Relaxed structures from a DFT study of perovskite SrTiO3 with 1 Y for Ti and 1 interstitial H in 8 formula units; lowest arrangement found, stress-free

They can include metastable forms, forms that only their symmetry keeps from distorting, and reference structures, such as a clean host or a free molecule. Many lattices were held, and may come from another functional. Learned potentials proposed many of the starting structures, and made any amorphous part.

A crystal, started in the perovskite structure (1 H, 24 O, 8 Sr, 7 Ti and 1 Y atoms), loosely relaxed in PBEsol with the lattice free:
41
Lattice="7.8988 -0.0206 0.0108 -0.0205 7.823 -0.0106 0.0108 -0.0107 8.0145" pbc="T T T"
Sr 7.815 -0.015 0.062
Sr 7.852 3.793 0.102
O 2.16 5.521 0.093
Sr 3.926 7.684 0.12
Sr 3.956 3.814 0.202
O 1.859 7.748 1.719
O 7.865 5.682 1.759
O 3.956 1.781 1.917
Ti 1.864 5.86 1.938
O 5.998 7.755 1.91
O 7.884 1.941 2.01
O 5.834 3.826 1.977
Ti 5.853 5.811 2.048
Ti 1.937 1.896 2.114
Ti 5.859 1.855 2.092
O 3.963 5.882 2.111
O 2.044 3.785 2.158
Sr 7.803 3.916 3.778
O 1.758 5.959 3.811
O 2.054 1.656 3.93
O 5.834 1.882 3.948
Sr 3.96 3.82 3.894
O 6.087 5.826 3.883
Sr 3.902 7.653 4.022
Sr 7.808 7.755 3.992
O 4.071 5.529 5.671
H 0.19 2.544 5.832
O 1.341 3.605 5.766
O 5.529 0.039 5.999
O 7.811 1.55 5.959
O 3.938 2.373 6.019
O 6.279 3.838 5.953
Y 1.908 5.721 5.98
O 2.347 0.064 6.148
Ti 5.79 1.834 6.106
Ti 2.156 1.883 6.142
Ti 5.908 5.669 6.087
O 7.699 6.269 6.089
O 5.918 1.912 7.962
O 1.962 2.061 7.966
O 5.73 5.753 7.956

A crystal, started in the perovskite structure (1 H, 24 O, 8 Sr, 7 Ti and 1 Y atoms), relaxed in PBEsol with the lattice free:
41
Lattice="8.0951 -0.002 -0.0121 -0.002 7.7804 -0.0105 -0.0121 -0.0105 7.8549" pbc="T T T"
Sr 4.127 3.913 0.032
Sr 8.027 3.912 0.033
Sr 8.02 7.739 0.036
Sr 4.145 7.772 -0.007
O 1.812 5.561 0.115
O 2.026 0.141 1.465
Ti 2.114 1.923 1.805
Ti 6.146 1.935 1.938
O 3.963 2.036 1.934
O 8.002 1.952 1.87
O 6.03 3.895 1.857
O 3.97 5.808 1.856
O 5.964 0.021 1.991
Ti 2.103 5.787 1.955
Ti 6.126 5.804 1.983
O 7.967 5.894 2.041
O 1.938 3.945 2.346
O 2.014 6.571 3.711
H 1.979 0.429 3.777
O 1.931 1.446 3.84
O 6.023 2.01 3.882
Sr 4.133 3.809 3.864
Sr 8.033 3.8 3.894
O 5.896 5.784 3.862
Sr 4.285 7.76 3.921
Sr 7.842 7.707 3.952
O 2.064 3.733 5.295
O 7.873 5.653 5.689
O 6.162 0.037 5.81
Y 1.968 5.856 5.811
O 3.946 1.78 5.867
Ti 6.135 1.938 5.921
Ti 2.113 1.966 5.95
O 7.938 2.184 5.907
O 5.763 3.879 5.933
Ti 6.007 5.763 5.923
O 4.116 6.062 5.928
O 1.649 0.2 6.221
O 5.95 1.889 7.84
O 2.012 2.44 7.82
O 6.089 5.886 7.834

A crystal, started in the perovskite structure (1 H, 24 O, 8 Sr, 7 Ti and 1 Y atoms), relaxed in r2SCAN+rVV10 with the lattice free:
41
Lattice="8.1096 -0.0012 -0.0116 -0.0013 7.7968 -0.01 -0.0116 -0.01 7.8685" pbc="T T T"
Sr 4.132 3.93 0.023
Sr 8.036 3.929 0.022
Sr 8.031 7.763 0.017
O 1.863 5.561 0.12
O 2.016 0.145 1.483
Ti 2.111 1.932 1.806
Ti 6.152 1.943 1.933
O 3.965 2.027 1.936
O 8.011 1.961 1.886
O 6.033 3.902 1.862
O 3.979 5.83 1.894
O 5.985 0.021 1.994
Ti 2.104 5.794 1.964
Ti 6.134 5.819 1.975
O 7.98 5.893 2.009
O 1.946 3.947 2.353
O 1.993 6.553 3.718
H 1.978 0.477 3.797
O 1.938 1.467 3.859
O 6.03 2.009 3.888
Sr 4.137 3.827 3.879
Sr 8.033 3.821 3.902
O 5.946 5.795 3.868
Sr 7.853 7.735 3.939
Sr 4.279 7.772 3.91
O 2.046 3.736 5.318
O 7.891 5.696 5.748
O 6.145 0.034 5.82
Y 1.973 5.864 5.822
O 3.959 1.819 5.883
Ti 6.144 1.942 5.923
O 7.957 2.141 5.914
O 5.822 3.886 5.941
Ti 6.02 5.784 5.924
O 4.129 6.029 5.906
Ti 2.118 1.976 5.969
O 1.72 0.198 6.255
O 2.009 2.444 7.84
O 6.069 5.899 7.849
Sr 4.121 7.775 7.85
O 5.969 1.892 7.853

A crystal, started in the perovskite structure (1 H, 24 O, 8 Sr, 7 Ti and 1 Y atoms), relaxed in LDA with the lattice free:
41
Lattice="7.9877 0.0044 -0.0156 0.0042 7.7059 -0.0088 -0.0155 -0.0088 7.7805" pbc="T T T"
Sr 4.069 0.003 -0.004
O 5.895 1.871 -0.014
Sr 4.054 3.886 0.036
Sr 7.913 3.883 0.021
O 6.02 5.856 -0.015
Sr 7.901 7.686 0.032
O 1.824 5.481 0.111
O 1.991 0.128 1.446
Ti 2.059 1.909 1.799
O 5.953 3.861 1.83
Ti 6.044 1.929 1.909
O 7.914 1.944 1.858
O 3.925 2.011 1.917
Ti 2.058 5.746 1.937
O 3.934 5.764 1.855
O 5.897 0.024 1.984
Ti 6.034 5.762 1.956
O 7.889 5.839 2.011
O 1.924 3.904 2.333
H 1.955 0.383 3.743
O 1.991 6.54 3.68
O 1.914 1.416 3.809
O 5.945 2.003 3.85
Sr 4.079 3.781 3.819
Sr 7.918 3.777 3.845
O 5.836 5.721 3.831
Sr 4.233 7.701 3.882
Sr 7.736 7.655 3.899
O 2.045 3.7 5.224
O 7.776 5.589 5.64
O 6.091 0.037 5.75
O 3.905 1.764 5.812
O 7.85 2.173 5.842
Y 1.943 5.798 5.752
Ti 6.04 1.932 5.853
Ti 2.065 1.95 5.883
O 5.681 3.846 5.894
Ti 5.929 5.724 5.86
O 4.064 6.028 5.859
O 1.627 0.194 6.182
O 1.981 2.418 7.748
